Relaxed structures from a DFT study of 2,2,6,6-tetramethyl-3,5-heptanedione (enol) adsorbed on W(110), with half a layer of O in threefold hollows (2×1)

They can include metastable forms and reference structures, such as a clean host or a free molecule. Learned potentials proposed many of the starting structures, and made any amorphous part.

A slab (C11H20O14W96), relaxed in r2SCAN+rVV10 with the first 48 atoms held:
141
Lattice="13.7798 0 0 -3.9889 12.308 0 0 0 32" pbc="T T F"
W 4.714 0.513 5
W 11.604 0.513 5
W 0.363 1.538 5
W 7.253 1.538 5
W 2.901 2.564 5
W 9.791 2.564 5
W 5.439 3.59 5
W 12.329 3.59 5
W 1.088 4.615 5
W 7.978 4.615 5
W 3.626 5.641 5
W 10.516 5.641 5
W -0.725 6.667 5
W 6.165 6.667 5
W 1.813 7.692 5
W 8.703 7.692 5
W -2.538 8.718 5
W 4.351 8.718 5
W 0 9.744 5
W 6.89 9.744 5
W 2.538 10.77 5
W 9.428 10.77 5
W -1.813 11.795 5
W 5.077 11.795 5
W 0 0 7.235
W 6.89 0 7.235
W 2.538 1.026 7.235
W 9.428 1.026 7.235
W 5.077 2.051 7.235
W 11.967 2.051 7.235
W 0.725 3.077 7.235
W 7.615 3.077 7.235
W 3.264 4.103 7.235
W 10.154 4.103 7.235
W -1.088 5.128 7.235
W 5.802 5.128 7.235
W 1.45 6.154 7.235
W 8.34 6.154 7.235
W 3.989 7.18 7.235
W 10.879 7.18 7.235
W -0.363 8.205 7.235
W 6.527 8.205 7.235
W 2.176 9.231 7.235
W 9.066 9.231 7.235
W -2.176 10.257 7.235
W 4.714 10.257 7.235
W 0.363 11.282 7.235
W 7.253 11.282 7.235
W 9.774 2.577 9.446
W 4.697 0.514 9.455
W 11.586 0.518 9.455
W 0.349 1.544 9.496
W 7.241 1.545 9.494
W 2.884 2.564 9.459
W 5.426 3.592 9.499
W 12.317 3.597 9.496
W 1.068 4.62 9.459
W 7.96 4.622 9.453
W 3.612 5.643 9.492
W 10.501 5.651 9.497
W -0.745 6.67 9.461
W 6.147 6.667 9.451
W 1.802 7.699 9.496
W 8.686 7.7 9.498
W -2.558 8.723 9.46
W 4.338 8.731 9.476
W -0.012 9.75 9.495
W 6.862 9.757 9.511
W 2.541 10.771 9.474
W 9.408 10.771 9.458
W -1.828 11.799 9.498
W 5.065 11.8 9.517
W 6.773 0.039 11.649
W 6.411 8.215 11.648
W 13.653 0.041 11.657
W 2.565 1.003 11.707
W 9.468 1.021 11.688
W 4.964 2.085 11.665
W 11.855 2.105 11.653
W 0.754 3.055 11.712
W 7.647 3.067 11.699
W 3.143 4.136 11.658
W 10.041 4.15 11.651
W -1.061 5.112 11.712
W 5.833 5.101 11.701
W 1.325 6.189 11.663
W 8.224 6.193 11.661
W 4.004 7.137 11.682
W 10.901 7.165 11.714
W -0.491 8.243 11.658
W 2.187 9.191 11.695
W 9.088 9.215 11.71
W -2.301 10.299 11.665
W 0.389 11.26 11.694
W 7.274 11.271 11.709
W 4.589 10.23 11.838
O 7.824 1.368 12.83
O 0.911 1.334 12.855
O -0.902 3.395 12.859
O 5.984 3.382 12.853
O 4.185 5.428 12.854
O 11.058 5.445 12.858
O 2.378 7.486 12.863
O 9.238 7.492 12.862
O 0.555 9.544 12.854
O 7.433 9.547 12.85
O -1.263 11.591 12.858
O 5.679 11.714 12.892
O 4.451 9.746 13.991
H 5.754 7.325 14.094
H 3.747 11.508 14.32
H 4.342 0.51 14.476
O 2.927 11.909 14.676
H 3.453 6.484 14.937
H 6.614 8.584 14.989
C 3.916 9.228 15.021
H -0.42 10.409 15.049
C 5.94 7.735 15.095
C 2.26 11.014 15.391
C 4.631 0.619 15.523
H 5.427 1.361 15.578
C 2.706 9.73 15.561
H 6.442 6.951 15.666
C 4.636 8.117 15.78
C 3.728 6.883 15.912
H 3.763 0.994 16.069
C -0.115 10.604 16.077
C 1.065 11.583 16.123
H 2.185 9.12 16.283
H 4.274 6.109 16.456
H 2.816 7.101 16.468
H 0.12 9.652 16.554
H -0.959 11.044 16.61
H 5.579 9.566 17.119
C 4.964 8.666 17.183
H 6.351 0.168 17.639
C 1.503 11.806 17.585
H 5.524 7.909 17.735
H 4.061 8.903 17.747
H 1.765 10.864 18.069
H 0.678 12.26 18.138

A slab (C11H20O14W96), relaxed in r2SCAN+rVV10 with the first 48 atoms held:
141
Lattice="13.7798 0 0 -3.9889 12.308 0 0 0 32" pbc="T T F"
W 4.714 0.513 5
W 11.604 0.513 5
W 0.363 1.538 5
W 7.253 1.538 5
W 2.901 2.564 5
W 9.791 2.564 5
W 5.439 3.59 5
W 12.329 3.59 5
W 1.088 4.615 5
W 7.978 4.615 5
W 3.626 5.641 5
W 10.516 5.641 5
W -0.725 6.667 5
W 6.165 6.667 5
W 1.813 7.692 5
W 8.703 7.692 5
W -2.538 8.718 5
W 4.351 8.718 5
W 0 9.744 5
W 6.89 9.744 5
W 2.538 10.77 5
W 9.428 10.77 5
W -1.813 11.795 5
W 5.077 11.795 5
W 0 0 7.235
W 6.89 0 7.235
W 2.538 1.026 7.235
W 9.428 1.026 7.235
W 5.077 2.051 7.235
W 11.967 2.051 7.235
W 0.725 3.077 7.235
W 7.615 3.077 7.235
W 3.264 4.103 7.235
W 10.154 4.103 7.235
W -1.088 5.128 7.235
W 5.802 5.128 7.235
W 1.45 6.154 7.235
W 8.34 6.154 7.235
W 3.989 7.18 7.235
W 10.879 7.18 7.235
W -0.363 8.205 7.235
W 6.527 8.205 7.235
W 2.176 9.231 7.235
W 9.066 9.231 7.235
W -2.176 10.257 7.235
W 4.714 10.257 7.235
W 0.363 11.282 7.235
W 7.253 11.282 7.235
W 4.698 0.526 9.445
W 11.587 0.513 9.459
W 0.349 1.54 9.499
W 7.24 1.546 9.496
W 2.883 2.571 9.452
W 9.771 2.569 9.459
W 5.425 3.6 9.497
W 12.315 3.591 9.492
W 1.07 4.616 9.451
W 7.958 4.619 9.46
W 3.609 5.649 9.498
W 10.505 5.647 9.496
W -0.739 6.679 9.476
W 6.145 6.672 9.46
W 1.785 7.705 9.511
W 8.691 7.699 9.496
W -2.535 8.72 9.474
W 4.331 8.719 9.459
W -0.011 9.749 9.517
W 6.875 9.748 9.499
W 2.52 10.775 9.455
W 9.412 10.771 9.455
W -1.825 11.802 9.494
W 5.063 11.8 9.496
W 1.335 6.163 11.647
W -2.292 10.295 11.65
W 13.667 0.034 11.665
W 6.778 0.054 11.653
W 2.571 1.016 11.698
W 9.457 1.004 11.712
W 4.965 2.099 11.651
W 11.846 2.084 11.658
W 0.756 3.05 11.701
W 7.642 3.061 11.712
W 3.147 4.142 11.66
W 10.028 4.138 11.663
W -1.073 5.085 11.682
W 5.824 5.114 11.715
W 8.213 6.192 11.658
W 10.89 7.139 11.695
W 4.011 7.164 11.711
W 6.402 8.248 11.666
W 2.197 9.22 11.71
W 9.092 9.208 11.695
W 4.587 10.298 11.657
W 0.402 11.278 11.687
W 7.279 11.26 11.707
W -0.487 8.178 11.837
O -1.241 11.627 12.829
O 0.907 1.331 12.852
O 7.801 1.344 12.859
O -0.892 3.376 12.854
O 5.981 3.394 12.858
O 4.161 5.441 12.862
O 11.082 5.435 12.864
O 2.356 7.496 12.85
O 9.258 7.492 12.854
O 7.441 9.54 12.859
O 0.601 9.663 12.892
O 5.625 11.591 12.855
O -0.611 7.682 13.987
H 0.681 5.258 14.098
H -1.294 9.46 14.322
H 9.085 10.774 14.468
O -2.113 9.863 14.679
H 12.155 4.429 14.939
H 1.546 6.514 14.992
C -1.15 7.171 15.018
C 0.867 5.668 15.098
H 8.307 8.372 15.062
C -2.79 8.971 15.388
C 9.381 10.892 15.512
C -2.358 7.682 15.555
H -3.597 11.63 15.555
H 1.363 4.883 15.673
C -0.436 6.059 15.781
C -1.351 4.83 15.914
C 8.616 8.577 16.087
C 9.8 9.55 16.121
H 8.519 11.276 16.06
H 10.894 7.074 16.273
H -0.81 4.055 16.461
H 11.517 5.054 16.468
H 8.846 7.629 16.575
H 7.775 9.027 16.617
H 0.512 7.506 17.119
C -0.108 6.609 17.183
C 10.246 9.782 17.579
H -2.671 10.45 17.623
H 0.447 5.85 17.738
H -1.011 6.853 17.744
H 10.507 8.842 18.068
H 9.426 10.243 18.133

A slab (C11H20O14W96), relaxed in r2SCAN+rVV10 with the first 48 atoms held:
141
Lattice="13.7798 0 0 -3.9889 12.308 0 0 0 32" pbc="T T F"
W 4.714 0.513 5
W 11.604 0.513 5
W 0.363 1.538 5
W 7.253 1.538 5
W 2.901 2.564 5
W 9.791 2.564 5
W 5.439 3.59 5
W 12.329 3.59 5
W 1.088 4.615 5
W 7.978 4.615 5
W 3.626 5.641 5
W 10.516 5.641 5
W -0.725 6.667 5
W 6.165 6.667 5
W 1.813 7.692 5
W 8.703 7.692 5
W -2.538 8.718 5
W 4.351 8.718 5
W 0 9.744 5
W 6.89 9.744 5
W 2.538 10.77 5
W 9.428 10.77 5
W -1.813 11.795 5
W 5.077 11.795 5
W 0 0 7.235
W 6.89 0 7.235
W 2.538 1.026 7.235
W 9.428 1.026 7.235
W 5.077 2.051 7.235
W 11.967 2.051 7.235
W 0.725 3.077 7.235
W 7.615 3.077 7.235
W 3.264 4.103 7.235
W 10.154 4.103 7.235
W -1.088 5.128 7.235
W 5.802 5.128 7.235
W 1.45 6.154 7.235
W 8.34 6.154 7.235
W 3.989 7.18 7.235
W 10.879 7.18 7.235
W -0.363 8.205 7.235
W 6.527 8.205 7.235
W 2.176 9.231 7.235
W 9.066 9.231 7.235
W -2.176 10.257 7.235
W 4.714 10.257 7.235
W 0.363 11.282 7.235
W 7.253 11.282 7.235
W 4.697 0.525 9.448
W 11.586 0.514 9.459
W 0.35 1.542 9.497
W 7.24 1.545 9.496
W 2.883 2.57 9.454
W 9.772 2.568 9.46
W 5.424 3.599 9.498
W 12.316 3.592 9.496
W 1.07 4.617 9.452
W 7.957 4.618 9.46
W 3.61 5.649 9.498
W 10.505 5.645 9.494
W -0.739 6.678 9.472
W 6.146 6.671 9.46
W 1.786 7.705 9.505
W 8.692 7.699 9.497
W -2.538 8.72 9.472
W 4.334 8.719 9.457
W -0.013 9.75 9.516
W 6.877 9.748 9.5
W 2.521 10.775 9.454
W 9.412 10.771 9.456
W -1.825 11.802 9.496
W 5.064 11.8 9.497
W 1.334 6.173 11.637
W 13.664 0.038 11.655
W 6.776 0.051 11.653
W 2.57 1.011 11.702
W 9.457 1.005 11.712
W 4.961 2.096 11.656
W 11.848 2.086 11.663
W 0.757 3.054 11.705
W 7.64 3.059 11.712
W 3.148 4.142 11.663
W 10.028 4.136 11.661
W -1.068 5.09 11.693
W 5.825 5.112 11.715
W 8.212 6.189 11.659
W 10.885 7.13 11.684
W 4.016 7.163 11.709
W 6.404 8.247 11.667
W 2.202 9.219 11.7
W 9.09 9.21 11.701
W -2.29 10.296 11.652
W 4.592 10.299 11.658
W 0.401 11.273 11.695
W 7.282 11.261 11.712
W -0.488 8.192 11.82
O 2.361 7.498 12.849
O 0.914 1.338 12.853
O 7.8 1.341 12.858
O -0.896 3.38 12.856
O 5.981 3.393 12.86
O 4.162 5.441 12.864
O 11.074 5.431 12.856
O 9.258 7.49 12.852
O 7.438 9.542 12.858
O 0.615 9.645 12.883
O -1.246 11.61 12.85
O 5.624 11.592 12.857
O -0.708 7.662 13.982
H -2.23 8.709 14.071
H 1.292 5.792 14.258
O -2.614 9.509 14.497
H -3.409 12.008 14.631
H -0.259 5.247 14.921
C -0.282 7.987 15.14
H 3.014 0.209 15.178
C 0.713 5.675 15.176
H 2.463 7.823 15.204
C -1.789 9.909 15.456
H 9.422 10.937 15.673
C -3.554 11.674 15.658
H 1.254 4.96 15.799
C -0.659 9.195 15.77
C 0.577 6.999 15.921
H 0.126 0.23 16.248
C 1.968 7.616 16.153
C -2.256 11.113 16.239
C -1.161 12.192 16.202
H -0.223 11.833 16.627
H 2.579 6.904 16.712
H 1.912 8.539 16.731
H -0.122 9.49 16.658
H 2.496 0.745 16.787
H -1.105 6.317 17.139
C -0.102 6.726 17.277
H 10.534 9.876 17.742
C -2.504 10.676 17.695
H 0.492 5.995 17.828
H -0.179 7.626 17.887
H -1.59 10.329 18.177
H -2.885 11.529 18.26

A slab (C11H20O14W96), relaxed in r2SCAN+rVV10 with the first 48 atoms held:
141
Lattice="13.7798 0 0 -3.9889 12.308 0 0 0 32" pbc="T T F"
W 4.714 0.513 5
W 11.604 0.513 5
W 0.363 1.538 5
W 7.253 1.538 5
W 2.901 2.564 5
W 9.791 2.564 5
W 5.439 3.59 5
W 12.329 3.59 5
W 1.088 4.615 5
W 7.978 4.615 5
W 3.626 5.641 5
W 10.516 5.641 5
W -0.725 6.667 5
W 6.165 6.667 5
W 1.813 7.692 5
W 8.703 7.692 5
W -2.538 8.718 5
W 4.351 8.718 5
W 0 9.744 5
W 6.89 9.744 5
W 2.538 10.77 5
W 9.428 10.77 5
W -1.813 11.795 5
W 5.077 11.795 5
W 0 0 7.235
W 6.89 0 7.235
W 2.538 1.026 7.235
W 9.428 1.026 7.235
W 5.077 2.051 7.235
W 11.967 2.051 7.235
W 0.725 3.077 7.235
W 7.615 3.077 7.235
W 3.264 4.103 7.235
W 10.154 4.103 7.235
W -1.088 5.128 7.235
W 5.802 5.128 7.235
W 1.45 6.154 7.235
W 8.34 6.154 7.235
W 3.989 7.18 7.235
W 10.879 7.18 7.235
W -0.363 8.205 7.235
W 6.527 8.205 7.235
W 2.176 9.231 7.235
W 9.066 9.231 7.235
W -2.176 10.257 7.235
W 4.714 10.257 7.235
W 0.363 11.282 7.235
W 7.253 11.282 7.235
W 2.883 2.578 9.447
W -0.745 6.664 9.449
W 4.697 0.521 9.453
W 11.588 0.513 9.455
W 0.351 1.544 9.497
W 7.24 1.544 9.497
W 9.774 2.564 9.46
W 5.427 3.598 9.496
W 12.317 3.592 9.499
W 1.07 4.62 9.454
W 7.958 4.62 9.46
W 10.502 5.643 9.495
W 3.611 5.652 9.498
W 6.145 6.67 9.46
W 1.796 7.7 9.498
W 8.693 7.698 9.498
W -2.552 8.73 9.476
W 4.331 8.724 9.46
W 6.878 9.75 9.493
W -0.027 9.759 9.505
W 2.519 10.771 9.458
W 9.434 10.77 9.473
W -1.824 11.801 9.517
W 5.062 11.799 9.5
W 13.669 0.033 11.649
W -0.483 8.209 11.621
W 6.766 0.042 11.658
W 2.576 1.021 11.691
W 9.458 1.003 11.712
W 4.964 2.107 11.651
W 11.853 2.083 11.661
W 0.756 3.065 11.703
W 7.644 3.056 11.712
W 3.149 4.15 11.653
W 10.033 4.136 11.659
W -1.059 5.1 11.703
W 5.828 5.113 11.712
W 1.334 6.192 11.662
W 8.217 6.19 11.666
W 10.899 7.136 11.697
W 4.009 7.167 11.714
W 6.398 8.243 11.653
W 2.192 9.214 11.714
W 9.084 9.188 11.691
W 4.587 10.299 11.668
W 0.387 11.278 11.699
W 7.278 11.26 11.694
W -2.294 10.233 11.859
O 0.923 1.357 12.84
O 7.447 9.541 12.845
O 7.798 1.335 12.856
O -0.908 3.378 12.853
O 5.988 3.396 12.858
O 4.168 5.446 12.857
O 11.068 5.428 12.859
O 2.347 7.491 12.863
O 9.262 7.487 12.867
O 0.528 9.557 12.858
O 5.626 11.59 12.856
O -1.19 11.723 12.889
O -2.403 9.746 13.975
H 9.175 11.334 14.055
H -0.396 8.795 14.341
H 0.277 5.504 14.773
O -0.248 7.938 14.788
H -1.399 4.95 14.93
H -3.253 12.145 14.861
H 8.236 9.121 15.009
C 9.619 11.566 15.031
C -2.825 9.439 15.125
C -0.505 5.233 15.485
H 8.899 12.188 15.568
C -1.193 7.601 15.65
C -2.349 8.306 15.843
C 9.894 10.294 15.82
H -0.162 4.362 16.048
C 8.603 9.47 15.974
H 7.834 10.106 16.418
C -0.797 6.386 16.459
H 1.292 7.003 16.56
H 8.747 8.607 16.625
H 10.828 8.005 16.684
H 10.958 5.72 16.908
H -2.421 11.253 17.127
C 0.483 6.735 17.238
C -3.358 10.698 17.209
C -1.891 5.949 17.43
H 9.684 11.344 17.689
H 0.793 5.867 17.823
H -1.565 5.044 17.944
H 0.312 7.567 17.925
H 10.587 9.837 17.857
H -2.089 6.707 18.192

A slab (C11H20O14W96), relaxed in r2SCAN+rVV10 with the first 48 atoms held:
141
Lattice="13.7798 0 0 -3.9889 12.308 0 0 0 32" pbc="T T F"
W 4.714 0.513 5
W 11.604 0.513 5
W 0.363 1.538 5
W 7.253 1.538 5
W 2.901 2.564 5
W 9.791 2.564 5
W 5.439 3.59 5
W 12.329 3.59 5
W 1.088 4.615 5
W 7.978 4.615 5
W 3.626 5.641 5
W 10.516 5.641 5
W -0.725 6.667 5
W 6.165 6.667 5
W 1.813 7.692 5
W 8.703 7.692 5
W -2.538 8.718 5
W 4.351 8.718 5
W 0 9.744 5
W 6.89 9.744 5
W 2.538 10.77 5
W 9.428 10.77 5
W -1.813 11.795 5
W 5.077 11.795 5
W 0 0 7.235
W 6.89 0 7.235
W 2.538 1.026 7.235
W 9.428 1.026 7.235
W 5.077 2.051 7.235
W 11.967 2.051 7.235
W 0.725 3.077 7.235
W 7.615 3.077 7.235
W 3.264 4.103 7.235
W 10.154 4.103 7.235
W -1.088 5.128 7.235
W 5.802 5.128 7.235
W 1.45 6.154 7.235
W 8.34 6.154 7.235
W 3.989 7.18 7.235
W 10.879 7.18 7.235
W -0.363 8.205 7.235
W 6.527 8.205 7.235
W 2.176 9.231 7.235
W 9.066 9.231 7.235
W -2.176 10.257 7.235
W 4.714 10.257 7.235
W 0.363 11.282 7.235
W 7.253 11.282 7.235
W 4.697 0.516 9.46
W 11.586 0.516 9.459
W 0.349 1.544 9.5
W 7.239 1.544 9.501
W 2.883 2.567 9.46
W 9.773 2.567 9.46
W 5.426 3.594 9.501
W 12.316 3.595 9.5
W 1.07 4.618 9.46
W 7.96 4.618 9.458
W 3.613 5.647 9.499
W 10.504 5.647 9.5
W -0.743 6.669 9.458
W 6.146 6.67 9.458
W 1.8 7.698 9.5
W 8.69 7.699 9.499
W -2.557 8.721 9.457
W 4.334 8.721 9.459
W -0.013 9.749 9.498
W 6.876 9.75 9.5
W 2.521 10.772 9.459
W 9.409 10.772 9.458
W -1.827 11.801 9.498
W 5.064 11.801 9.501
W 6.772 0.039 11.663
W 13.661 0.042 11.661
W 2.566 1.007 11.71
W 9.458 1.008 11.714
W 4.958 2.089 11.668
W 11.849 2.093 11.663
W 0.756 3.06 11.714
W 7.647 3.06 11.71
W 3.147 4.145 11.662
W 10.037 4.143 11.662
W -1.058 5.111 11.713
W 5.833 5.114 11.71
W 1.334 6.195 11.663
W 8.223 6.195 11.659
W 4.019 7.163 11.712
W 10.908 7.161 11.708
W -0.48 8.245 11.658
W 6.41 8.247 11.661
W 2.207 9.213 11.711
W 9.095 9.214 11.711
W -2.294 10.299 11.656
W 4.598 10.297 11.663
W 0.391 11.263 11.706
W 7.282 11.265 11.714
O 5.99 3.405 12.848
O 0.907 1.339 12.852
O 7.796 1.342 12.857
O -0.907 3.392 12.854
O 4.171 5.444 12.853
O 11.062 5.445 12.854
O 2.357 7.494 12.855
O 9.25 7.493 12.853
O 0.547 9.542 12.854
O 7.434 9.546 12.854
O -1.264 11.597 12.852
O 5.619 11.597 12.857
H 4.449 1.333 14.415
H -1.608 8.893 14.495
H 10.016 10.279 14.511
H 1.45 11.3 14.541
H 5.985 1.966 15.034
H 11.262 7.533 15.168
H 9.162 8.872 15.167
H 2.944 11.969 15.208
C 5.005 1.588 15.33
C -1.939 8.423 15.427
C 9.728 9.766 15.438
C 1.954 11.585 15.47
H -0.214 10.278 15.627
H 4.455 2.377 15.844
H -1.051 8.103 15.976
H 9.083 10.437 16.004
H 2.089 10.679 16.066
C 5.162 0.349 16.222
C -2.805 9.375 16.246
C -0.785 10.965 16.229
C -2.074 10.649 16.606
C -0.235 12.219 16.625
H 6.908 1.127 17.232
O 3.083 0.723 17.313
H 9.978 7.775 17.304
O -2.782 11.484 17.326
C 5.922 0.741 17.497
C 10.538 8.681 17.546
H -2.146 12.299 17.469
H 5.377 1.508 18.046
H -2.375 8.398 18.147
H 9.903 9.336 18.141
H 2.067 12.185 18.151

The free adsorbate (C11H20O2), relaxed in r2SCAN+rVV10:
33
C11H20O2
C 0.847 -2.942 -0.2
C 1.844 -1.774 -0.151
C 3.067 -2.108 -1
C 2.275 -1.523 1.301
C 1.158 -0.523 -0.695
O 1.611 0.028 -1.729
C 0.014 0.006 -0.029
C -0.598 1.14 -0.519
O -0.139 1.727 -1.596
C -1.813 1.775 0.128
C -1.482 2.119 1.588
C -2.974 0.768 0.088
C -2.219 3.047 -0.615
H -0.031 -2.753 0.418
H 1.33 -3.85 0.168
H 0.512 -3.126 -1.222
H 3.788 -1.291 -0.989
H 2.789 -2.287 -2.038
H 3.55 -3.005 -0.607
H 1.423 -1.323 1.952
H 2.958 -0.674 1.364
H 2.793 -2.405 1.685
H -0.373 -0.47 0.857
H 0.677 1.141 -1.874
H -0.644 2.815 1.644
H -2.349 2.589 2.057
H -1.225 1.23 2.164
H -3.861 1.216 0.54
H -3.215 0.492 -0.94
H -2.733 -0.143 0.638
H -3.094 3.483 -0.129
H -2.469 2.838 -1.654
H -1.417 3.785 -0.608

A slab (C11H20O14W96), relaxed in rev-vdW-DF2 with the first 48 atoms held:
141
Lattice="13.8253 0 0 -4.0021 12.3486 0 0 0 32.1056" pbc="T T F"
W 4.73 0.515 5.017
W 11.642 0.515 5.017
W 0.364 1.543 5.017
W 7.277 1.543 5.017
W 2.911 2.573 5.017
W 9.823 2.573 5.017
W 5.457 3.602 5.017
W 12.37 3.602 5.017
W 1.092 4.63 5.017
W 8.004 4.63 5.017
W 3.638 5.66 5.017
W 10.551 5.66 5.017
W -0.727 6.689 5.017
W 6.185 6.689 5.017
W 1.819 7.717 5.017
W 8.732 7.717 5.017
W -2.546 8.747 5.017
W 4.365 8.747 5.017
W 0 9.776 5.017
W 6.913 9.776 5.017
W 2.546 10.806 5.017
W 9.459 10.806 5.017
W -1.819 11.834 5.017
W 5.094 11.834 5.017
W 0 0 7.259
W 6.913 0 7.259
W 2.546 1.029 7.259
W 9.459 1.029 7.259
W 5.094 2.058 7.259
W 12.007 2.058 7.259
W 0.727 3.087 7.259
W 7.64 3.087 7.259
W 3.275 4.117 7.259
W 10.188 4.117 7.259
W -1.092 5.145 7.259
W 5.821 5.145 7.259
W 1.455 6.174 7.259
W 8.367 6.174 7.259
W 4.002 7.204 7.259
W 10.915 7.204 7.259
W -0.364 8.232 7.259
W 6.548 8.232 7.259
W 2.183 9.262 7.259
W 9.096 9.262 7.259
W -2.183 10.291 7.259
W 4.73 10.291 7.259
W 0.364 11.319 7.259
W 7.277 11.319 7.259
W 4.711 0.528 9.475
W 11.624 0.515 9.488
W 0.35 1.545 9.529
W 7.263 1.551 9.525
W 2.891 2.579 9.483
W 9.802 2.578 9.488
W 5.441 3.611 9.527
W 12.355 3.603 9.521
W 1.071 4.632 9.48
W 7.983 4.634 9.49
W 3.62 5.667 9.528
W 10.538 5.665 9.525
W -0.743 6.703 9.506
W 6.164 6.694 9.488
W 1.79 7.731 9.54
W 8.718 7.723 9.524
W -2.545 8.749 9.504
W 4.344 8.749 9.487
W -0.013 9.778 9.549
W 6.897 9.779 9.528
W 2.526 10.812 9.484
W 9.441 10.808 9.484
W -1.831 11.841 9.523
W 5.078 11.839 9.526
W 13.704 0.039 11.702
W 6.793 0.059 11.689
W 2.571 1.02 11.734
W 9.481 1.009 11.744
W 4.973 2.109 11.69
W 11.878 2.095 11.695
W 0.751 3.063 11.735
W 7.66 3.073 11.745
W 3.15 4.159 11.699
W 10.054 4.155 11.7
W -1.084 5.104 11.717
W 5.837 5.132 11.747
W 1.33 6.19 11.683
W 8.232 6.216 11.695
W 4.018 7.189 11.743
W 10.918 7.162 11.727
W 6.417 8.279 11.702
W 9.116 9.241 11.727
W 2.197 9.252 11.741
W -2.306 10.335 11.683
W 4.596 10.336 11.695
W 0.396 11.318 11.722
W 7.297 11.299 11.739
W -0.5 8.206 11.887
O 0.908 1.341 12.899
O 7.828 1.353 12.903
O -0.897 3.392 12.899
O 6.001 3.409 12.902
O 4.175 5.463 12.907
O 11.114 5.455 12.91
O 2.368 7.527 12.894
O 9.287 7.522 12.899
O 7.464 9.575 12.902
O 0.605 9.7 12.935
O 5.643 11.633 12.9
O -1.249 11.663 12.877
O -0.652 7.738 14.049
H 0.706 5.324 14.145
H -1.395 9.469 14.376
H 9.023 10.776 14.603
O -2.217 9.874 14.758
H 12.237 4.429 15.008
H 1.551 6.604 15.05
C -1.177 7.197 15.087
H 8.272 8.338 15.128
C 0.885 5.737 15.154
C -2.868 8.963 15.48
C -2.396 7.678 15.636
H 1.406 4.955 15.728
C 9.316 10.864 15.659
H -3.714 11.619 15.73
C -0.428 6.097 15.844
C -1.314 4.842 15.987
C 8.584 8.513 16.166
C 9.757 9.508 16.231
H 8.441 11.222 16.22
H 10.921 7.049 16.363
H -0.747 4.074 16.535
H 11.591 5.044 16.551
H 8.833 7.544 16.622
H 7.73 8.932 16.719
C -0.1 6.66 17.249
H 0.5 7.579 17.176
C 10.197 9.705 17.702
H 0.485 5.912 17.805
H -1.009 6.883 17.824
H -2.766 10.386 17.768
H 10.469 8.75 18.173
H 9.366 10.148 18.27

A slab (C11H20O14W96), relaxed in vdW-DF2 with the first 48 atoms held:
141
Lattice="14.1464 0 0 -4.095 12.6354 0 0 0 32.8512" pbc="T T F"
W 4.839 0.527 5.133
W 11.913 0.527 5.133
W 0.373 1.579 5.133
W 7.446 1.579 5.133
W 2.978 2.632 5.133
W 10.051 2.632 5.133
W 5.584 3.686 5.133
W 12.657 3.686 5.133
W 1.117 4.738 5.133
W 8.19 4.738 5.133
W 3.722 5.791 5.133
W 10.796 5.791 5.133
W -0.744 6.844 5.133
W 6.329 6.844 5.133
W 1.861 7.897 5.133
W 8.934 7.897 5.133
W -2.606 8.95 5.133
W 4.467 8.95 5.133
W 0 10.003 5.133
W 7.073 10.003 5.133
W 2.605 11.056 5.133
W 9.679 11.056 5.133
W -1.861 12.109 5.133
W 5.212 12.109 5.133
W 0 0 7.427
W 7.073 0 7.427
W 2.606 1.053 7.427
W 9.679 1.053 7.427
W 5.212 2.106 7.427
W 12.285 2.106 7.427
W 0.744 3.159 7.427
W 7.818 3.159 7.427
W 3.351 4.212 7.427
W 10.424 4.212 7.427
W -1.117 5.264 7.427
W 5.956 5.264 7.427
W 1.489 6.318 7.427
W 8.562 6.318 7.427
W 4.095 7.371 7.427
W 11.168 7.371 7.427
W -0.373 8.423 7.427
W 6.701 8.423 7.427
W 2.234 9.476 7.427
W 9.307 9.476 7.427
W -2.234 10.53 7.427
W 4.839 10.53 7.427
W 0.373 11.582 7.427
W 7.446 11.582 7.427
W 4.82 0.532 9.706
W 11.893 0.53 9.71
W 2.959 2.636 9.708
W 10.031 2.637 9.711
W 1.098 4.741 9.707
W 8.17 4.742 9.712
W 6.309 6.848 9.711
W -0.763 6.85 9.712
W -2.621 8.954 9.712
W 4.448 8.953 9.711
W 2.586 11.059 9.71
W 9.66 11.06 9.707
W 0.36 1.585 9.755
W 7.433 1.586 9.754
W 5.571 3.692 9.754
W 12.645 3.691 9.752
W 3.71 5.797 9.755
W 10.785 5.798 9.753
W 1.847 7.904 9.758
W 8.923 7.903 9.753
W -0.013 10.005 9.763
W 7.061 10.009 9.753
W -1.874 12.114 9.754
W 5.199 12.115 9.754
W 6.94 0.046 11.97
W 14.012 0.041 11.973
W 2.651 1.036 12.021
W 9.724 1.033 12.024
W 5.077 2.15 11.971
W 12.148 2.146 11.973
W 0.789 3.139 12.019
W 7.861 3.14 12.025
W 10.285 4.249 11.973
W 3.216 4.252 11.974
W -1.077 5.241 12.007
W 5.999 5.247 12.026
W 1.355 6.352 11.967
W 8.423 6.357 11.974
W 11.207 7.346 12.014
W 4.139 7.352 12.024
W -0.508 8.448 12.006
W 6.564 8.464 11.973
W 2.28 9.459 12.022
W 9.348 9.456 12.011
W -2.373 10.571 11.968
W 4.704 10.571 11.973
W 0.422 11.57 12.017
W 7.489 11.563 12.02
O 0.939 1.368 13.179
O 8.014 1.371 13.182
O -0.917 3.475 13.178
O 6.151 3.476 13.182
O 4.287 5.58 13.183
O 11.371 5.582 13.179
O 2.428 7.687 13.177
O 9.511 7.691 13.181
O 0.576 9.824 13.172
O 7.645 9.791 13.181
O -1.288 11.904 13.17
O 5.782 11.898 13.181
H 0.409 5.459 14.809
O -0.81 7.907 15.003
H -1.727 9.32 14.974
H 9.173 10.912 15.12
O -2.554 9.813 15.266
H 12.173 4.618 15.451
H 8.36 8.468 15.474
C 0.588 5.705 15.857
H 1.289 6.541 15.886
C -1.389 7.3 15.958
C 10.983 9.017 16.169
C 9.363 10.981 16.191
H 1.054 4.835 16.327
H 10.167 11.701 16.349
C 12.437 4.831 16.488
C 11.525 7.797 16.515
C 8.524 8.614 16.543
C -0.735 6.042 16.582
H 8.456 11.361 16.667
C 9.708 9.595 16.794
H -1.224 3.945 16.906
H 11.516 5.006 17.047
H 8.706 7.639 16.999
H 7.612 9.03 16.978
H 11.026 7.218 17.277
C -0.421 6.346 18.079
H 0.241 7.21 18.172
C 9.934 9.757 18.328
H 0.079 5.484 18.526
H -3.371 10.424 18.53
H -1.327 6.546 18.654
H 10.133 8.799 18.81
H 9.039 10.188 18.783
